Relaxed structures: amorphous SiO2/HfO2 with an oxide layer of 50% Al and 50% Sr

Each slab has the added oxide between SiO2 below and HfO2 above. Learned potentials melted, quenched and relaxed it. DFT then relaxed only its middle, for up to 12 steps.

A slab (Al4Hf24O106Si24Sr4), relaxed in r2SCAN:
162
Lattice="10.5 0 0 0 10.5 0 0 0 29" pbc="T T F"
O 2.996 5.014 5.185
O 5.246 6.572 5.526
O 5.366 3.873 5.586
Si 4.455 5.193 5.888
O 0.257 4.085 6.149
O 7.318 8.254 6.121
O 7.016 1.911 6.325
Si 1.819 4.564 6.253
O 10.146 8.079 6.474
Si 5.887 7.631 6.611
O 3.101 0.407 6.706
Si 5.922 2.995 6.846
O 2.465 3.141 6.774
O 1.563 6.036 6.916
O 4.772 8.794 6.863
Si 8.675 8.676 6.958
O 8.685 10.321 7.007
O 2.119 8.527 7.292
Si 8.118 1.306 7.359
Si 0.922 7.451 7.355
Si 3.418 9.474 7.439
Si 3.167 1.871 7.454
O 9.255 2.443 7.47
O 4.248 5.209 7.546
O 4.739 2.2 7.602
Si 10.026 3.853 7.603
O 6.521 4.073 7.937
O 9.201 5.213 8.003
O 6.17 6.789 7.984
O 8.483 7.932 8.384
Si 5.619 5.339 8.456
O 7.323 1.287 8.773
O 0.644 3.569 8.757
O 0.328 7.123 8.849
O 2.486 1.594 8.91
Si 9.276 6.598 8.902
O 3.622 9.763 9.042
Si 3.411 0.647 9.838
O 5.454 5.216 10.031
O 4.905 1.181 10.11
O 2.003 5.403 10.112
Si 6.502 1.11 10.152
Si 1.25 3.995 10.281
O 8.835 6.382 10.431
O 2.411 8.154 11.012
O 6.912 10.247 10.991
O 6.856 2.393 11.072
O 2.142 2.956 11.065
O 2.654 0.303 11.2
Al 2.428 6.474 11.373
O 0.001 4.283 11.453
Si 5.446 5.672 11.577
O 6.656 6.725 11.803
Si 8.256 6.843 11.849
Si 2.227 9.414 11.929
O 4.025 6.158 12.034
O 8.398 8.42 12.262
Si 7.214 9.528 12.399
Si 6.304 2.908 12.484
O 6.012 4.484 12.546
O 1.198 6.346 12.7
O 0.884 9.703 12.712
Si 0.08 5.178 12.8
Sr 1.673 1.761 12.929
O 9.053 5.933 12.991
O 5.066 2.209 13.209
O 5.954 8.873 13.216
O 3.332 9.435 13.193
O 7.69 2.788 13.39
O 7.71 0.121 13.505
O 10.02 1.461 13.927
Si 8.43 1.482 13.992
Si 4.548 8.838 14.011
O 0.344 4.387 14.217
O 4.006 7.415 14.54
Sr 1.053 8.207 14.5
Al 4.433 2.675 14.791
O 3.266 1.383 15.021
O 3.321 4.109 15.004
Sr 7.804 4.47 15.177
O 4.8 9.768 15.371
O 8.303 1.574 15.617
Al 1.553 4.193 15.586
Al 10.098 1.232 15.777
Hf 4.026 5.95 15.794
O 5.805 2.767 15.862
O 6.006 5.93 15.889
O 10.167 9.905 15.899
O 1.731 6.041 16.049
Si 3.572 0.19 16.052
O 0.867 2.518 16.085
Sr 7.23 9.76 16.192
O 2.295 9.743 16.317
O 4.237 0.897 17.396
O 4.284 7.072 17.487
O 2.137 4.182 17.601
O 7.391 4.345 17.594
O 10.011 7.609 17.558
Hf 0.605 9.59 17.649
O 9.896 1.146 17.665
Hf 6.108 2.627 17.841
O 4.827 4.372 17.782
O 10.159 4.406 17.805
O 7.202 7.912 17.906
Hf 0.944 6.101 18.012
Hf 6.175 6.085 17.988
O 7.058 0.713 18.076
Hf 0.889 2.6 18.192
O 1.793 8.127 18.444
O 1.675 0.549 18.583
Hf 8.621 1.023 19.239
Hf 3.479 4.3 19.245
Hf 8.71 4.359 19.238
Hf 8.76 7.672 19.163
Hf 3.508 0.884 19.298
Hf 3.544 7.696 19.262
O 7.529 2.723 19.46
O 2.332 5.954 19.481
O 7.573 6.008 19.522
O 9.641 9.59 19.462
O 4.854 2.478 19.604
O 2.348 2.654 19.608
O 10.093 6.114 19.727
O 4.365 9.544 19.698
O 10.04 2.607 19.762
O 4.888 6.1 19.755
O 3.6 0.833 21.396
O 8.851 0.833 21.385
O 3.601 4.311 21.394
O 8.852 4.31 21.386
O 3.614 7.821 21.391
O 8.865 7.821 21.381
O 0.881 0.823 21.591
O 6.129 0.823 21.59
O 0.882 4.316 21.592
O 6.13 4.316 21.59
O 0.892 7.82 21.582
O 6.14 7.821 21.579
Hf 5.013 2.57 21.882
Hf 10.265 2.569 21.875
Hf 5.025 6.069 21.873
Hf 10.278 6.068 21.868
Hf 5.025 9.571 21.875
Hf 10.277 9.57 21.866
Hf 2.355 0.821 22.982
Hf 7.608 0.822 22.974
Hf 2.357 4.316 22.981
Hf 7.608 4.316 22.974
Hf 2.363 7.818 22.975
Hf 7.615 7.819 22.966
O 3.659 6.069 23.345
O 8.909 6.068 23.337
O 3.659 9.572 23.347
O 8.91 9.573 23.335
O 1.207 2.569 23.405
O 3.651 2.572 23.363
O 6.46 2.571 23.403
O 8.902 2.571 23.354
O 1.218 6.072 23.399
O 6.47 6.074 23.395
O 1.217 9.566 23.398
O 6.471 9.568 23.396

A slab (Al4Hf24O106Si24Sr4), relaxed in r2SCAN:
162
Lattice="10.5 0 0 0 10.5 0 0 0 29" pbc="T T F"
O 10.183 8.895 5.258
O 0.717 1.18 5.481
O 9.416 6.224 5.529
O 10.373 3.712 5.606
O 7.665 4.291 5.878
O 4.187 0.811 5.975
O 5.076 3.48 6.021
Si 9.2 7.764 6.024
Si 0.645 10.102 5.953
O 7.568 8.087 6.077
O 2.205 9.547 6.108
O 2.51 2.918 6.157
Si 9.216 4.729 6.182
Si 0.905 2.618 6.283
O 4.89 8.663 6.431
Si 3.995 2.358 6.549
Si 6.223 4.49 6.626
O 5.842 6.102 6.588
Si 3.746 9.859 6.649
Si 6.169 7.696 6.886
O 10.27 10.38 7.286
O 9.73 7.758 7.558
O 9.373 4.705 7.812
O 0.59 2.769 7.903
O 4.166 2.169 8.17
O 6.368 3.982 8.154
Si 9.988 9.17 8.3
O 3.679 10.112 8.269
O 6.127 0.39 8.451
O 6.428 7.874 8.51
Si 10.389 3.931 8.825
Si 4.596 0.791 8.932
O 0.977 9.071 8.92
Si 6.931 9.442 9.032
O 8.571 9.499 8.977
O 0.979 4.985 9.348
Si 6.407 4.247 9.752
O 9.876 2.943 10.03
O 6.928 5.723 10.256
O 2.488 7.111 10.26
Si 1.362 8.358 10.337
O 7.353 3.111 10.427
O 4.151 0.949 10.478
O 4.957 4.029 10.499
Si 1.248 6.022 10.55
O 0.143 7.254 10.598
O 6.622 9.501 10.592
Si 8.745 3.057 11.265
O 1.713 9.379 11.476
Sr 0.751 1.093 11.572
Si 6.9 6.173 11.837
O 1.448 5.295 11.937
O 9.167 4.424 11.961
Si 4.294 0.942 12.113
Si 5.075 3.839 12.121
O 5.835 7.475 12.07
Si 6.209 9.079 12.064
O 8.868 1.798 12.277
O 5.257 2.228 12.433
O 8.279 6.811 12.355
O 4.843 9.919 12.416
O 6.302 4.841 12.594
O 2.875 1.088 12.907
Al 0.174 4.579 12.882
O 3.814 4.316 12.965
Sr 3.284 7.878 12.95
O 7.268 9.569 13.145
O 0.463 2.943 13.337
Si 9.038 6.837 13.814
O 10.232 5.756 14.074
O 9.742 8.246 14.081
O 0.549 0.424 14.198
Si 2.201 0.468 14.409
Hf 9.605 1.998 14.384
Si 3.715 4.712 14.571
O 2.945 9.576 14.616
O 6.066 0.961 14.726
O 3.725 6.31 14.709
Si 7.019 10.154 14.655
O 7.848 6.463 14.839
O 8.552 0.142 15.072
O 7.949 3.097 15.124
O 2.269 4.212 15.081
Al 6.266 2.604 15.353
O 4.918 3.829 15.354
Al 9.764 9.317 15.442
O 6.234 8.954 15.453
O 2.555 1.494 15.6
Sr 1.376 6.577 15.92
O 10.309 2.881 16.118
Hf 7.01 7.254 16.398
O 0.694 8.998 16.372
O 8.557 8.505 16.618
Sr 4.488 10.498 16.565
Hf 1.805 3.103 16.738
Hf 8.66 3.947 17.017
O 6.111 2.414 17.083
O 7.122 5.271 17.202
Al 4.992 3.769 17.521
O 2.042 4.907 17.538
O 9.818 5.464 17.567
O 4.639 5.525 17.717
O 3.554 2.715 17.909
O 6.648 0.048 17.953
O 9.801 0.115 18.016
O 2.697 10.465 18.106
O 2.134 7.627 18.3
Hf 1.045 9.33 18.268
O 6.886 7.652 18.437
Hf 8.138 9.38 18.479
O 8.537 2.746 18.602
O 1.067 2.466 18.661
Hf 2.882 5.958 18.967
O 5.91 3.663 19.148
O 9.881 8.233 19.097
Hf 6.501 1.673 19.214
Hf 6.293 5.709 19.197
Hf 2.826 1.435 19.399
Hf 9.955 1.532 19.44
Hf 9.925 6.293 19.415
O 4.728 0.881 19.819
O 1.087 0.267 20.003
O 8.139 0.428 19.979
O 1.144 5.503 19.987
O 8.19 5.502 19.959
O 4.549 5.809 20.104
O 2.895 1.623 21.621
O 6.395 1.62 21.622
O 9.901 1.625 21.623
O 2.894 6.872 21.62
O 6.398 6.869 21.617
O 9.906 6.875 21.621
O 2.892 4.345 21.818
O 6.394 4.343 21.814
O 9.895 4.346 21.814
O 2.896 9.596 21.821
O 6.395 9.593 21.815
O 9.897 9.595 21.82
Hf 1.146 0.211 22.107
Hf 4.645 0.209 22.106
Hf 8.145 0.207 22.107
Hf 1.144 5.462 22.104
Hf 4.643 5.457 22.1
Hf 8.144 5.458 22.102
Hf 2.891 2.872 23.207
Hf 6.392 2.871 23.206
Hf 9.895 2.874 23.207
Hf 2.896 8.121 23.206
Hf 6.395 8.119 23.204
Hf 9.898 8.123 23.209
O 1.145 1.581 23.58
O 4.643 1.576 23.579
O 8.141 1.576 23.578
O 1.141 4.023 23.633
O 4.644 4.017 23.628
O 8.143 4.018 23.629
O 1.145 6.829 23.58
O 4.646 6.824 23.573
O 8.146 6.826 23.573
O 1.147 9.271 23.637
O 4.647 9.266 23.631
O 8.144 9.267 23.632

A slab (Al4Hf24O106Si24Sr4), relaxed in r2SCAN:
162
Lattice="10.5 0 0 0 10.5 0 0 0 29" pbc="T T F"
O 1.71 0.561 5.458
O 2.025 3.406 5.585
O 2.77 6.049 5.847
O 9.518 6.581 5.837
O 8.828 3.955 5.896
O 10.242 9.147 5.931
O 4.935 7.755 5.96
O 2.35 8.626 5.965
Si 1.447 2 6.178
O 10.325 1.927 6.301
Si 1.227 9.735 6.301
O 7.623 1.511 6.406
Si 3.375 7.465 6.416
O 7.717 8.217 6.512
Si 2.111 4.739 6.561
Si 9.323 7.994 6.62
Si 8.882 2.516 6.673
Si 9.522 5.212 6.68
Si 6.15 8.318 6.932
O 5.924 9.937 7.024
O 0.576 4.932 7.06
Si 6.875 0.625 7.572
O 2.175 1.933 7.636
O 3.033 4.495 7.857
O 1.116 10.161 7.89
O 8.635 5.38 8.047
O 3.365 7.484 8.041
O 9.944 7.774 8.126
O 8.842 2.826 8.271
O 5.944 7.46 8.312
O 8.086 10.448 8.417
O 5.98 1.523 8.564
Si 1.67 0.915 8.788
Si 8.258 4.146 9.023
Si 4.543 7.228 9.13
O 6.67 3.954 9.246
Si 3.369 4.454 9.449
O 0.171 1.194 9.453
Si 9.241 0.345 9.581
Si 5.773 2.683 9.654
O 4.251 3.136 9.679
Si 9.893 7.859 9.743
O 4.265 5.784 9.802
O 2.795 0.694 9.899
O 4.473 8.42 10.212
O 9.532 9.403 10.22
O 0.934 7.756 10.368
O 2.162 4.248 10.528
O 8.911 4.172 10.5
O 8.867 6.922 10.45
O 8.451 1.182 10.694
O 6.125 2.203 11.161
Si 2.599 0.57 11.507
Si 1.316 8.381 11.808
Si 4.185 8.639 11.765
O 1.413 10.023 11.79
Si 7.485 1.658 11.857
Si 1.876 3.661 12.046
Si 9.19 4.083 12.084
O 3.958 10.287 12.096
O 2.344 2.022 12.154
O 2.833 7.875 12.216
O 0.26 3.721 12.288
Sr 8.225 7.761 12.477
O 8.25 2.84 12.689
O 5.455 8.301 12.656
O 7.102 0.545 12.936
O 8.71 5.319 13.004
O 0.296 7.976 12.963
O 2.676 4.307 13.253
Hf 5.731 9.941 13.921
O 7.43 9.001 14.565
Al 8.518 5.688 14.74
Al 0.326 8.019 14.734
O 5.039 0.934 14.871
Sr 3.104 2.382 14.86
O 6.865 6.396 14.93
O 0.368 1.879 15.025
O 9.4 7.118 15.009
Sr 3.304 5.835 15.096
Sr 7.128 2.228 15.193
O 0.654 9.743 15.16
Si 6.748 7.885 15.535
O 8.967 4.224 15.618
O 5.245 8.611 15.57
O 1.731 7.563 15.67
Si 10.422 0.534 15.809
O 4.864 3.846 15.808
Al 0.059 3.412 15.855
O 8.845 0.335 16.047
O 1.631 4.086 16.14
O 7.138 8.076 17.13
Hf 1.744 8.948 17.167
O 0.509 0.371 17.364
O 10.02 2.759 17.403
O 3.568 7.996 17.422
O 10.257 8.332 17.445
O 3.337 0.081 17.46
O 7.028 2.924 17.489
O 6.758 0.112 17.627
O 6.971 5.449 17.6
Hf 5.293 4.243 17.651
O 3.392 5.248 17.672
Hf 5.034 9.422 17.712
Hf 8.608 9.506 17.72
O 10.475 5.325 17.805
Al 1.695 4.497 17.941
Hf 8.653 4.192 18.005
O 1.843 2.821 18.703
O 4.929 2.65 18.837
Hf 0.007 1.626 19.021
Hf 6.859 1.59 19.022
Hf 10.385 6.931 19.039
O 1.674 7.971 18.998
Hf 3.295 1.382 19.082
Hf 3.449 6.771 19.059
Hf 6.938 6.847 19.086
O 5.295 8.053 19.169
O 8.785 0.278 19.302
O 8.568 8.066 19.259
O 5.072 0.216 19.508
O 8.627 2.78 19.454
O 1.724 5.503 19.542
O 5.202 5.511 19.518
O 1.604 0.37 19.618
O 8.633 5.544 19.566
O 3.405 1.425 21.182
O 6.906 1.432 21.188
O 10.399 1.429 21.177
O 3.414 6.674 21.178
O 6.921 6.681 21.182
O 10.404 6.675 21.173
O 3.411 4.146 21.378
O 10.409 4.147 21.374
O 6.91 4.153 21.385
O 3.413 9.398 21.37
O 6.911 9.402 21.377
O 10.407 9.402 21.367
Hf 1.658 0.014 21.655
Hf 5.161 0.017 21.668
Hf 8.658 0.021 21.662
Hf 1.66 5.26 21.66
Hf 5.161 5.265 21.667
Hf 8.663 5.268 21.664
Hf 3.406 2.675 22.77
Hf 6.907 2.682 22.774
Hf 10.406 2.676 22.766
Hf 3.412 7.928 22.76
Hf 6.916 7.93 22.766
Hf 10.411 7.929 22.756
O 1.651 1.38 23.131
O 5.153 1.383 23.144
O 8.659 1.387 23.14
O 1.66 6.632 23.126
O 5.166 6.633 23.137
O 8.67 6.636 23.139
O 1.657 3.823 23.194
O 5.155 3.826 23.198
O 8.66 3.831 23.195
O 1.661 9.074 23.181
O 5.161 9.074 23.19
O 8.663 9.08 23.188

A slab (Al4Hf24O106Si24Sr4), relaxed in r2SCAN:
162
Lattice="10.5 0 0 0 10.5 0 0 0 29" pbc="T T F"
O 8.546 9.016 5.212
O 9.991 1.163 5.409
O 8.214 6.169 5.441
O 1.482 3.083 5.837
O 9.409 3.753 5.854
O 6.736 4.058 6.037
Si 7.879 7.685 5.975
Si 9.007 10.452 5.963
O 2.165 5.665 6.12
O 6.249 7.796 6.13
O 7.59 0.715 6.18
Si 10.462 2.546 6.198
Si 8.198 4.75 6.284
O 3.49 7.952 6.424
O 4.088 3.887 6.458
Si 2.477 4.132 6.605
O 5.176 10.099 6.646
Si 4.969 8.501 6.868
Si 2.273 7.023 7.019
Si 5.566 3.624 7.086
O 0.841 7.789 7.068
Si 6.334 0.602 7.198
O 9.816 9.944 7.288
O 5.664 2.043 7.399
O 8.616 7.689 7.413
O 10.492 2.224 7.78
Si 10.016 8.405 7.789
O 8.33 4.993 7.901
O 2.137 4.033 8.19
O 5.89 4.426 8.485
O 2.608 6.528 8.544
O 4.992 8.235 8.457
O 6.987 0.029 8.563
O 2.297 1.67 8.995
Si 0.688 1.787 9.167
Si 7.31 4.896 9.165
Si 2.012 5.197 9.318
O 10.151 8.346 9.397
O 3.247 9.793 9.432
O 0.211 0.366 9.729
O 4.907 1.255 9.737
O 0.431 5.316 9.832
Si 3.36 0.85 9.889
O 7.267 6.366 9.928
Si 4.386 8.732 9.887
Si 6.287 0.38 10.05
O 8.288 4.033 10.145
O 0.183 2.805 10.324
Si 10.485 9.512 10.515
Si 9.899 4.183 10.598
O 2.948 4.838 10.585
O 5.665 9.432 10.616
O 7.212 1.114 11.057
O 3.684 7.828 11.091
O 1.309 8.844 11.206
O 5.402 5.522 11.319
O 2.876 0.989 11.407
Si 6.753 6.281 11.444
O 9.398 9.456 11.661
Si 4.024 4.769 11.789
Sr 10.002 7.068 11.931
O 4.502 3.26 12.107
O 9.784 4.669 12.098
Si 2.503 8.32 12.166
O 7.63 6.649 12.647
Sr 8.394 0.688 12.94
Si 3.076 0.658 12.975
O 3.627 5.43 13.145
O 1.762 7.183 13.092
O 3.04 9.526 13.101
O 4.583 1.105 13.478
Si 5.081 2.651 13.492
O 1.932 1.478 13.709
O 6.641 2.958 13.823
Al 2.259 5.756 14.115
O 1.125 4.446 14.337
Sr 8.906 4.447 14.336
Al 1.187 2.699 14.698
O 9.961 2.242 14.823
O 4.51 3.359 14.903
O 8.361 10.133 15.206
Al 6.26 3.493 15.648
O 2.966 5.994 15.738
O 7.008 5.063 15.868
Hf 9.048 1.044 16.213
O 7.356 2.235 16.247
O 2.126 2.563 16.205
O 2.789 8.684 16.336
Al 3.571 3.582 16.43
Si 3.53 7.276 16.59
O 5.117 7.164 16.946
Sr 6.587 9.206 17.053
O 5.218 3.549 17.275
O 0.17 0.558 17.449
O 5.346 0.655 17.809
Hf 6.772 5.681 17.807
O 7.942 7.254 17.837
O 0.339 7.292 17.923
O 8.058 0.524 17.983
O 0.203 3.95 17.971
O 2.821 4.102 17.974
O 2.865 7.082 18.121
Hf 1.602 9.084 18.12
O 2.6 0.399 18.188
Hf 1.409 2.135 18.221
O 7.763 3.937 18.201
Hf 6.689 2.087 18.291
Hf 1.308 5.608 18.497
O 5.246 5.627 19.263
Hf 4.194 0.357 19.41
Hf 9.214 7.435 19.447
O 5.21 9.042 19.357
O 0.042 9.235 19.439
Hf 9.263 3.913 19.546
Hf 9.309 0.314 19.56
O 10.433 2.071 19.628
Hf 4.092 3.907 19.573
Hf 4.222 7.4 19.63
O 5.228 2.249 19.755
O 2.664 2.299 19.898
O 7.948 5.722 19.949
O 10.435 5.652 19.89
O 2.705 8.979 19.884
O 7.93 2.113 20.001
O 8.084 9.119 20.017
O 2.706 5.569 20.059
O 3.865 0.385 21.627
O 9.117 0.387 21.636
O 3.864 3.889 21.629
O 9.114 3.89 21.636
O 3.866 7.388 21.627
O 9.117 7.386 21.634
O 1.338 0.392 21.827
O 6.59 0.394 21.826
O 1.336 3.892 21.824
O 6.589 3.893 21.827
O 1.339 7.391 21.826
O 6.59 7.393 21.829
Hf 2.452 2.143 22.111
Hf 7.704 2.143 22.119
Hf 2.453 5.642 22.112
Hf 7.704 5.643 22.121
Hf 2.454 9.142 22.112
Hf 7.705 9.143 22.12
Hf 5.117 0.391 23.212
Hf 10.37 0.391 23.219
Hf 5.117 3.892 23.213
Hf 10.37 3.891 23.218
Hf 5.117 7.392 23.214
Hf 10.369 7.391 23.218
O 1.015 2.143 23.64
O 3.822 2.14 23.582
O 6.263 2.142 23.64
O 9.074 2.143 23.592
O 1.017 5.641 23.639
O 3.824 5.643 23.584
O 6.264 5.641 23.641
O 9.075 5.643 23.594
O 1.016 9.143 23.639
O 3.824 9.14 23.585
O 6.264 9.144 23.64
O 9.076 9.139 23.593

A slab (Al4Hf24O106Si24Sr4), relaxed in r2SCAN:
162
Lattice="10.5 0 0 0 10.5 0 0 0 29" pbc="T T F"
O 1.194 2.421 5.376
O 9.444 0.815 5.735
O 3.773 2.955 5.801
O 1.853 4.984 5.758
O 1.628 7.661 5.854
O 5.391 8.342 6.01
O 7.312 9.922 6.035
O 5.031 0.62 6.15
Si 2.246 3.444 6.094
O 3.962 6.274 6.08
Si 0.433 1.247 6.198
O 1.341 10.381 6.155
O 9.752 8.802 6.324
Si 2.404 6.354 6.449
O 6.418 5.698 6.581
Si 0.856 8.887 6.592
Si 5.823 9.786 6.623
Si 8.786 10.09 6.587
Si 4.861 2.137 6.708
O 6.269 3.005 6.72
Si 5.295 6.881 6.723
Si 6.443 4.4 7.573
O 0.125 1.775 7.701
O 2.088 3.343 7.693
O 2.34 6.485 8.078
O 1.108 8.76 8.19
O 8.699 10.322 8.203
O 4.353 1.982 8.259
O 5.27 7.155 8.325
O 5.719 9.681 8.252
O 5.158 4.375 8.569
O 7.704 4.504 8.604
Si 0.986 2.712 8.681
Si 1.553 7.498 9.091
Si 5.941 8.342 9.181
O 0.121 3.906 9.328
Si 4.888 2.997 9.385
O 7.523 8.263 9.406
Si 8.484 9.555 9.645
O 0.385 6.56 9.747
O 6.366 2.472 9.773
Si 7.647 3.461 9.847
O 1.685 1.94 9.896
O 8.864 2.437 10.016
O 2.62 7.86 10.229
Si 0.555 5.07 10.396
O 5.207 8.363 10.615
O 9.633 8.88 10.598
O 7.891 0.179 10.657
O 4.068 3.313 10.711
O 2.085 4.912 10.845
Si 3.906 7.547 11.147
Si 8.867 1.353 11.218
O 7.483 4.316 11.214
O 4.382 5.983 11.218
Si 1.458 1.195 11.311
O 2.26 10.325 11.276
O 10.362 0.858 11.447
Si 3.499 4.597 11.522
O 10.251 4.947 11.798
Si 9.524 8.558 12.203
O 8.889 7.055 12.481
O 1.846 2.061 12.636
O 8.364 2.122 12.555
O 3.505 8.056 12.621
Al 2.159 9.22 12.58
Si 7.551 3.513 12.654
O 0.525 8.57 12.802
O 6.088 3.246 13.141
O 3.594 4.396 13.091
Si 9.573 5.681 13.07
O 8.524 9.547 13.053
Sr 6.189 6.185 13.234
O 8.314 4.697 13.517
O 2.46 10.101 14.058
Al 4.771 3.718 14.201
O 6.502 8.216 14.182
O 10.423 6.015 14.392
Si 7.495 9.453 14.37
Hf 2.123 1.518 14.51
O 6.522 0.126 15.032
O 4.047 2.329 15.014
O 0.287 0.92 15.07
O 5.561 4.865 15.175
Sr 4.348 8.906 15.192
Sr 0.399 8.859 15.335
O 8.534 9.444 15.637
O 1.562 3.168 15.953
O 9.344 4.005 16.026
Al 9.972 5.612 16.058
O 2.517 7.624 16.127
Hf 10.127 2.238 16.355
O 3.045 0.402 16.478
Al 4.209 1.692 16.617
O 8.963 6.923 16.605
Sr 7.044 3.936 16.893
Hf 7.391 0.002 16.973
O 8.426 1.661 17.154
O 5.744 1.506 17.432
O 0.689 5.594 17.466
O 6.098 8.942 17.623
O 6.076 6.034 17.74
O 1.093 9.107 17.841
Hf 1.885 3.787 17.895
Hf 2.204 7.123 17.909
O 0.769 1.939 17.996
O 3.469 2.482 18.106
Hf 7.705 7.233 18.1
Hf 2.006 0.385 18.306
O 3.239 5.277 18.264
O 8.611 9.401 18.274
O 8.435 5.17 18.571
O 3.794 7.662 19.008
O 3.749 0.17 19.303
Hf 4.962 5.755 19.264
Hf 5.056 1.889 19.4
Hf 10.091 5.594 19.442
Hf 10.185 8.987 19.411
Hf 5.145 9.104 19.387
O 5.703 3.806 19.63
O 0.981 4.064 19.704
O 0.976 7.265 19.733
O 8.989 7.338 19.676
O 0.888 0.091 19.929
O 6.273 0.344 19.855
O 6.229 7.374 19.9
O 4.981 2.062 21.514
O 10.231 2.064 21.512
O 4.979 5.565 21.512
O 10.229 5.565 21.511
O 4.979 9.063 21.511
O 10.23 9.066 21.511
O 2.258 2.057 21.708
O 7.508 2.058 21.709
O 2.258 5.555 21.708
O 7.508 5.556 21.71
O 2.258 9.057 21.708
O 7.508 9.057 21.707
Hf 1.145 0.307 21.997
Hf 6.395 0.306 21.996
Hf 1.145 3.807 21.996
Hf 6.395 3.808 21.997
Hf 1.146 7.307 21.994
Hf 6.395 7.307 21.996
Hf 3.731 2.056 23.098
Hf 8.982 2.057 23.098
Hf 3.73 5.556 23.097
Hf 8.982 5.557 23.096
Hf 3.731 9.055 23.096
Hf 8.981 9.056 23.097
O 2.586 0.306 23.522
O 5.027 0.308 23.468
O 7.836 0.307 23.521
O 10.277 0.311 23.47
O 2.585 3.805 23.523
O 5.026 3.811 23.469
O 7.836 3.807 23.525
O 10.277 3.812 23.466
O 2.586 7.305 23.52
O 5.026 7.311 23.469
O 7.836 7.306 23.522
O 10.277 7.312 23.467

A slab (Al4Hf24O106Si24Sr4), relaxed in r2SCAN:
162
Lattice="10.5 0 0 0 10.5 0 0 0 29" pbc="T T F"
O 4.05 3.231 5.333
O 6.595 4.036 5.406
O 1.349 4.02 5.586
O 7.47 6.649 5.596
O 6.12 1.372 5.743
O 3.249 5.728 5.816
O 5.039 7.69 5.751
Si 5.555 2.891 5.918
O 9.084 4.483 6.004
O 6.96 9.418 5.953
Si 2.902 4.169 6.066
Si 7.578 5.099 6.17
Si 6.583 7.89 6.232
O 8.576 0.774 6.424
Si 0.034 3.964 6.57
Si 3.808 7.034 6.58
Si 7.029 0.372 6.679
O 2.605 8.134 6.69
O 0.534 10.145 6.922
O 0.008 2.388 6.958
Si 9.966 0.881 7.235
O 5.448 2.96 7.524
Si 1.488 8.949 7.576
O 2.979 3.756 7.657
O 6.995 5.216 7.705
O 0.316 5.029 7.762
O 6.71 7.757 7.857
O 4.504 6.445 7.954
O 0.514 7.755 8.132
O 6.599 0.377 8.303
Si 6.077 6.374 8.424
Si 4.164 3.02 8.481
O 2.411 9.719 8.661
O 9.461 0.794 8.764
Si 0.559 6.25 8.773
O 3.743 1.508 8.89
Si 7.845 0.919 9.329
O 2.068 6.003 9.375
Si 2.957 0.329 9.664
O 4.629 3.789 9.797
O 7.758 2.46 9.901
O 6.351 6.313 10.038
O 10.046 6.434 10.024
O 1.693 0.663 10.608
O 7.547 10.48 10.6
O 10.195 2.226 10.699
O 3.923 10.15 10.782
Si 2.482 6.145 10.93
Si 8.791 2.949 11.092
O 9.077 4.524 11.246
O 2.745 7.724 11.226
O 9.959 9.931 11.204
Si 0.269 0.847 11.306
Si 4.045 3.759 11.314
Si 6.562 7.167 11.408
O 7.945 8.04 11.418
O 3.777 5.381 11.544
Si 10.057 5.795 11.535
O 5.364 8.214 11.483
O 2.746 2.933 11.563
Si 8.416 9.596 11.623
O 1.204 5.529 11.748
Si 3.896 8.778 11.674
O 5.23 3.125 12.272
O 8.474 2.387 12.564
O 6.544 6.353 12.837
O 0.489 1.13 12.901
O 9.752 6.529 12.916
Sr 2.896 1.094 12.957
O 3.619 9.239 13.183
O 8.216 9.973 13.175
Al 9.819 2.222 13.666
Si 5.445 2.912 13.863
Sr 1.403 5.837 14.224
Si 5.749 6 14.249
O 6.426 1.73 14.251
O 0.061 3.628 14.372
O 4.344 6.781 14.389
Al 7.732 0.59 14.504
O 5.664 4.396 14.451
O 3.999 2.505 14.604
Sr 8.534 7.787 14.562
Al 3.504 8.345 14.729
O 9.132 1.536 15.138
O 1.852 8.03 15.133
O 6.759 6.356 15.476
O 7.249 9.713 15.516
O 4.189 9.506 15.881
Hf 10.424 3.264 16.304
O 1.651 2.264 16.488
O 0.766 5.088 16.469
Hf 3.716 2.326 16.564
Hf 5.866 9.71 16.896
O 5.447 1.324 17.034
Sr 1.668 9.313 17.231
Hf 6.651 6.076 17.532
O 5.508 7.686 17.47
O 8.723 3.511 17.563
O 8.362 7.008 17.558
O 3.377 3.935 17.739
O 6.036 4.081 17.757
O 7.738 0.428 17.922
O 3.017 0.861 17.856
O 2.766 7.202 17.977
Hf 7.001 2.296 18.139
Hf 1.767 5.457 18.208
O 0.26 0.973 18.526
Al 1.643 1.984 18.5
O 0.75 3.543 18.61
O 10.241 8.933 18.642
O 5.335 9.572 18.947
Hf 4.249 7.707 19.214
Hf 9.174 0.109 19.27
O 0.119 5.903 19.253
O 5.412 5.973 19.33
Hf 9.2 7.418 19.32
Hf 9.451 4.072 19.433
Hf 4.551 4.154 19.443
Hf 4.165 0.551 19.515
O 5.464 2.231 19.546
O 8.288 2.253 19.816
O 8.102 5.537 19.812
O 2.751 2.163 19.922
O 2.93 5.413 19.902
O 8.048 9.012 19.949
O 2.987 9.268 19.869
O 4.075 0.4 21.523
O 9.323 0.401 21.516
O 4.072 3.896 21.524
O 9.322 3.898 21.518
O 4.07 7.394 21.517
O 9.319 7.396 21.512
O 1.545 0.399 21.717
O 6.792 0.396 21.714
O 1.542 3.897 21.718
O 6.791 3.895 21.716
O 1.538 7.397 21.706
O 6.79 7.396 21.706
Hf 2.659 2.149 22.008
Hf 7.907 2.146 22.001
Hf 2.656 5.649 22.001
Hf 7.906 5.647 21.995
Hf 2.656 9.146 21.999
Hf 7.906 9.146 21.993
Hf 0.069 0.396 23.104
Hf 5.32 0.394 23.108
Hf 0.067 3.897 23.107
Hf 5.319 3.895 23.109
Hf 0.067 7.396 23.099
Hf 5.319 7.394 23.101
O 1.212 2.147 23.531
O 4.021 2.149 23.487
O 6.464 2.143 23.527
O 9.27 2.149 23.478
O 1.211 5.65 23.525
O 4.02 5.65 23.479
O 6.464 5.647 23.523
O 9.268 5.652 23.474
O 1.213 9.144 23.523
O 4.022 9.145 23.474
O 6.465 9.142 23.523
O 9.271 9.148 23.469
